Relaxed structures: Pt4Si

One point defect at a time was put into Pt4Si: Pt vacancy (12-fold site); H interstitial. The perfect cell has 40 atoms. Its lattice was held, and the atoms relaxed.

Pt4Si (P4/nmm), relaxed in r2SCAN+rVV10:
{"group": "P4/nmm", "origin": 2, "cell": {"a": 3.938, "c": 9.82}, "sites": [["Pt", "2a", 0.25, 0.75, 0], ["Pt", "2c", 0.25, 0.25, 0.4993], ["Pt", "4f", 0.25, 0.75, 0.2906], ["Si", "2c", 0.25, 0.25, 0.1496]]}

A neutral Pt vacancy (12-fold site) in Pt4Si (P4/nmm), 40-atom cell, relaxed in r2SCAN:
{"group": "I4mm", "cell": {"a": 7.902, "c": 19.714}, "sites": [["Pt", "2a", 0, 0, 0.7484], ["Pt", "4b", 0, 0.5, 0.2501], ["Pt", "8c", 0.2488, 0.2488, 0.2503], ["Pt", "8d", 0, 0.2486, 0.3532], ["Pt", "8d", 0, 0.2491, 0.0006], ["Pt", "8d", 0, 0.2501, 0.4995], ["Pt", "8d", 0, 0.2502, 0.8541], ["Pt", "8d", 0, 0.2502, 0.1476], ["Pt", "8d", 0, 0.251, 0.6451], ["Si", "2a", 0, 0, 0.0776], ["Si", "2a", 0, 0, 0.5745], ["Si", "4b", 0, 0.5, 0.0748], ["Si", "8c", 0.2498, 0.2498, 0.4246]]}

A neutral Pt vacancy (12-fold site) in Pt4Si (P4/nmm), 40-atom cell, relaxed in PBEsol:
{"group": "I4mm", "cell": {"a": 7.874, "c": 19.592}, "sites": [["Pt", "2a", 0, 0, 0.7486], ["Pt", "4b", 0, 0.5, 0.2501], ["Pt", "8c", 0.2487, 0.2487, 0.2502], ["Pt", "8d", 0, 0.2484, 0.3525], ["Pt", "8d", 0, 0.2492, 0.0006], ["Pt", "8d", 0, 0.2501, 0.1483], ["Pt", "8d", 0, 0.2501, 0.4996], ["Pt", "8d", 0, 0.2502, 0.8533], ["Pt", "8d", 0, 0.2509, 0.6459], ["Si", "2a", 0, 0, 0.0775], ["Si", "2a", 0, 0, 0.5747], ["Si", "4b", 0, 0.5, 0.0751], ["Si", "8c", 0.2497, 0.2497, 0.4245]]}

A neutral Pt vacancy (12-fold site) in Pt4Si (P4/nmm), 40-atom cell, relaxed in r2SCAN+rVV10:
{"group": "I4mm", "cell": {"a": 7.876, "c": 19.64}, "sites": [["Pt", "2a", 0, 0, 0.7485], ["Pt", "4b", 0, 0.5, 0.2501], ["Pt", "8c", 0.2487, 0.2487, 0.2503], ["Pt", "8d", 0, 0.2483, 0.353], ["Pt", "8d", 0, 0.2492, 0.0006], ["Pt", "8d", 0, 0.2501, 0.1478], ["Pt", "8d", 0, 0.2501, 0.4995], ["Pt", "8d", 0, 0.2503, 0.8539], ["Pt", "8d", 0, 0.251, 0.6453], ["Si", "2a", 0, 0, 0.0775], ["Si", "2a", 0, 0, 0.5745], ["Si", "4b", 0, 0.5, 0.0749], ["Si", "8c", 0.2498, 0.2498, 0.4246]]}

A neutral H interstitial in Pt4Si (P4/nmm), 40-atom cell, relaxed in r2SCAN:
{"group": "I4mm", "cell": {"a": 7.902, "c": 19.714}, "sites": [["H", "2a", 0, 0, 0.4066], ["Pt", "2a", 0, 0, 0.5002], ["Pt", "2a", 0, 0, 0.9982], ["Pt", "4b", 0, 0.5, 0.4986], ["Pt", "8c", 0.2484, 0.2484, 0.998], ["Pt", "8d", 0, 0.2493, 0.8928], ["Pt", "8d", 0, 0.2498, 0.7476], ["Pt", "8d", 0, 0.2499, 0.103], ["Pt", "8d", 0, 0.25, 0.2478], ["Pt", "8d", 0, 0.2505, 0.6028], ["Pt", "8d", 0, 0.2541, 0.3928], ["Si", "2a", 0, 0, 0.1732], ["Si", "2a", 0, 0, 0.6728], ["Si", "4b", 0, 0.5, 0.1732], ["Si", "8c", 0.2493, 0.2493, 0.8222]]}

A neutral H interstitial in Pt4Si (P4/nmm), 40-atom cell, relaxed in PBEsol:
{"group": "I4mm", "cell": {"a": 7.874, "c": 19.592}, "sites": [["H", "2a", 0, 0, 0.4005], ["Pt", "2a", 0, 0, 0.5004], ["Pt", "2a", 0, 0, 0.9984], ["Pt", "4b", 0, 0.5, 0.4987], ["Pt", "8c", 0.2488, 0.2488, 0.9981], ["Pt", "8d", 0, 0.2494, 0.8938], ["Pt", "8d", 0, 0.2498, 0.1023], ["Pt", "8d", 0, 0.2499, 0.7477], ["Pt", "8d", 0, 0.2501, 0.248], ["Pt", "8d", 0, 0.2505, 0.6022], ["Pt", "8d", 0, 0.2536, 0.3938], ["Si", "2a", 0, 0, 0.1733], ["Si", "2a", 0, 0, 0.6729], ["Si", "4b", 0, 0.5, 0.1731], ["Si", "8c", 0.2491, 0.2491, 0.8225]]}

A neutral H interstitial in Pt4Si (P4/nmm), 40-atom cell, relaxed in r2SCAN+rVV10:
{"group": "I4mm", "cell": {"a": 7.876, "c": 19.64}, "sites": [["H", "2a", 0, 0, 0.4037], ["Pt", "2a", 0, 0, 0.5003], ["Pt", "2a", 0, 0, 0.9983], ["Pt", "4b", 0, 0.5, 0.4986], ["Pt", "8c", 0.2486, 0.2486, 0.998], ["Pt", "8d", 0, 0.2494, 0.8931], ["Pt", "8d", 0, 0.2499, 0.1029], ["Pt", "8d", 0, 0.2499, 0.7477], ["Pt", "8d", 0, 0.2501, 0.2479], ["Pt", "8d", 0, 0.2505, 0.6027], ["Pt", "8d", 0, 0.2538, 0.3931], ["Si", "2a", 0, 0, 0.1733], ["Si", "2a", 0, 0, 0.6729], ["Si", "4b", 0, 0.5, 0.1732], ["Si", "8c", 0.2492, 0.2492, 0.8223]]}
